Relaxed structures: P-4m2 InGaAs2(001) [zincblende (100)] on Fm-3m CrN(100)

2 cells of InGaAs2(001) on 2 of CrN(100), with [110] along [01-1]; the film is strained by +2.3% and −1.3% in the plane and −0.4% along its normal. The learned potential PET-MAD placed the film on the substrate, for up to three pairs of terminations. DFT then relaxed up to 6 Å on each side of the interface, with the rest of the substrate held and the rest of the film rigid, and the same atoms of each slab alone.

The strained slab of P-4m2 InGaAs2(001) [zincblende (100)] alone (16 As, 8 Ga and 8 In atoms), relaxed in r2SCAN+rVV10:
32
Lattice="0 5.7655 0 -5.9706 0 0 0 0 34.56" pbc="T T F"
As -0.138 0.143 6.723
As -2.833 2.705 6.723
Ga -4.471 4.306 6.684
In -4.471 1.424 8.431
In -1.486 4.307 8.406
As 0 2.869 10.023
As -2.972 5.746 10.023
Ga -1.488 1.427 11.373
Ga -4.473 4.31 11.373
As -2.98 2.868 12.731
As -5.966 5.751 12.731
In -4.473 1.427 14.326
In -1.488 4.31 14.326
As -5.966 2.868 15.921
As -2.98 5.751 15.921
Ga -1.488 1.427 17.278
Ga -4.473 4.31 17.278
As -2.98 2.868 18.635
As -5.966 5.751 18.635
In -4.473 1.427 20.23
In -1.488 4.31 20.23
As -5.966 2.868 21.825
As -2.98 5.751 21.825
Ga -1.488 1.427 23.182
Ga -4.473 4.31 23.182
As -2.99 2.864 24.529
As -5.958 5.753 24.529
In -1.492 4.314 26.125
In -4.475 1.429 26.154
As -5.819 3.04 27.821
As -3.129 5.589 27.822
Ga -1.487 1.431 27.852

The interface (16 As, 44 Cr, 8 Ga, 8 In and 44 N atoms), relaxed in r2SCAN+rVV10:
120
Lattice="0 5.7655 0 -5.9706 0 0 0 0 57.6" pbc="T T F"
N -4.478 0.397 6.544
N -1.493 0.397 6.544
Cr -2.985 1.839 6.544
Cr 0 1.839 6.544
N -4.478 3.28 6.544
N -1.493 3.28 6.544
Cr -2.985 4.721 6.544
Cr 0 4.721 6.544
Cr -4.478 0.502 8.617
Cr -1.493 0.502 8.617
N -2.985 1.943 8.617
N 0 1.943 8.617
Cr -4.478 3.385 8.617
Cr -1.493 3.385 8.617
N -2.985 4.826 8.617
N 0 4.826 8.617
N -4.478 0.606 10.689
N -1.493 0.606 10.689
Cr -2.985 2.048 10.689
Cr 0 2.048 10.689
N -4.478 3.489 10.689
N -1.493 3.489 10.689
Cr -2.985 4.93 10.689
Cr 0 4.93 10.689
Cr -4.478 0.711 12.761
Cr -1.493 0.711 12.761
N -2.985 2.152 12.761
N 0 2.152 12.761
Cr -4.478 3.593 12.761
Cr -1.493 3.593 12.761
N -2.985 5.035 12.761
N 0 5.035 12.761
N -4.478 0.815 14.834
N -1.493 0.815 14.834
Cr -2.985 2.256 14.834
Cr 0 2.256 14.834
N -4.478 3.698 14.834
N -1.493 3.698 14.834
Cr -2.985 5.139 14.834
Cr 0 5.139 14.834
Cr -4.478 0.919 16.906
Cr -1.493 0.919 16.906
N -2.985 2.361 16.906
N 0 2.361 16.906
Cr -4.478 3.802 16.906
Cr -1.493 3.802 16.906
N -2.985 5.244 16.906
N 0 5.244 16.906
N -4.478 1.024 18.979
N -1.493 1.024 18.979
Cr -2.985 2.465 18.979
Cr 0 2.465 18.979
N -4.478 3.906 18.979
N -1.493 3.906 18.979
Cr -2.985 5.348 18.979
Cr 0 5.348 18.979
Cr -4.478 1.128 21.051
Cr -1.493 1.128 21.051
N -2.985 2.57 21.051
N 0 2.57 21.051
Cr -4.478 4.011 21.051
Cr -1.493 4.011 21.051
N -2.985 5.452 21.051
N 0 5.452 21.051
N -4.476 1.232 23.089
N -1.494 1.234 23.102
Cr -2.984 2.678 23.1
Cr 0.001 2.67 23.13
N -4.479 4.117 23.099
N -1.49 4.115 23.124
Cr -2.986 5.553 23.127
Cr 0.001 5.558 23.098
Cr -1.496 1.347 25.195
Cr -4.474 1.356 25.16
N -2.978 2.771 25.201
N -0.002 2.78 25.2
Cr -4.48 4.233 25.2
Cr -1.491 4.229 25.201
N -0.006 5.644 25.204
N -2.983 5.66 25.203
Cr -5.943 0.048 27.157
N -4.473 1.441 27.155
N -1.496 1.443 27.221
Cr -3.012 2.844 27.164
N -4.482 4.323 27.214
Cr -3.017 0.044 27.299
Cr -5.938 2.831 27.301
N -1.488 4.324 27.277
In -1.51 4.277 29.519
As -3.259 0.256 30.025
As -5.698 2.564 30.027
Ga -1.497 1.411 31.431
Ga -4.484 4.296 31.416
As -2.979 2.873 32.803
As -0.014 5.721 32.804
In -4.481 1.415 34.387
In -1.496 4.298 34.387
As -0.003 2.856 35.982
As -2.989 5.739 35.982
Ga -1.496 1.415 37.34
Ga -4.481 4.298 37.34
As -2.989 2.856 38.697
As -0.003 5.739 38.697
In -4.481 1.415 40.292
In -1.496 4.298 40.292
As -0.003 2.856 41.887
As -2.989 5.739 41.887
Ga -1.496 1.415 43.244
Ga -4.481 4.298 43.244
As -2.989 2.856 44.601
As -0.003 5.739 44.601
In -4.481 1.415 46.196
In -1.496 4.298 46.196
As -5.966 2.845 47.783
As -2.992 5.753 47.781
Ga -1.498 1.417 49.182
Ga -4.481 4.303 49.165
As -2.714 3.148 50.617
As -0.276 5.458 50.614
In -4.481 1.42 50.856

The strained slab of P-4m2 InGaAs2(001) [zincblende (100)] alone (16 As, 8 Ga and 8 In atoms), relaxed in r2SCAN+rVV10:
32
Lattice="0 5.7655 0 -5.9706 0 0 0 0 34.56" pbc="T T F"
In -1.486 4.308 6.636
As -3.242 0.268 6.953
As -5.699 2.585 6.952
Ga -1.484 1.426 8.412
Ga -4.47 4.309 8.389
As -2.975 2.878 9.785
As -5.966 5.739 9.785
In -4.472 1.427 11.371
In -1.486 4.31 11.371
As -5.964 2.869 12.966
As -2.979 5.752 12.966
Ga -1.486 1.427 14.323
Ga -4.472 4.31 14.323
As -2.979 2.869 15.68
As -5.964 5.752 15.68
In -4.472 1.427 17.275
In -1.486 4.31 17.275
As -5.964 2.869 18.87
As -2.979 5.752 18.87
Ga -1.486 1.427 20.227
Ga -4.472 4.31 20.227
As -2.979 2.869 21.584
As -5.964 5.752 21.584
In -4.472 1.427 23.18
In -1.486 4.31 23.18
As -2.983 0 24.765
As -5.956 2.858 24.767
Ga -4.471 4.316 26.149
Ga -1.488 1.43 26.166
As -2.704 3.161 27.601
As -0.267 5.471 27.598
In -4.471 1.433 27.84
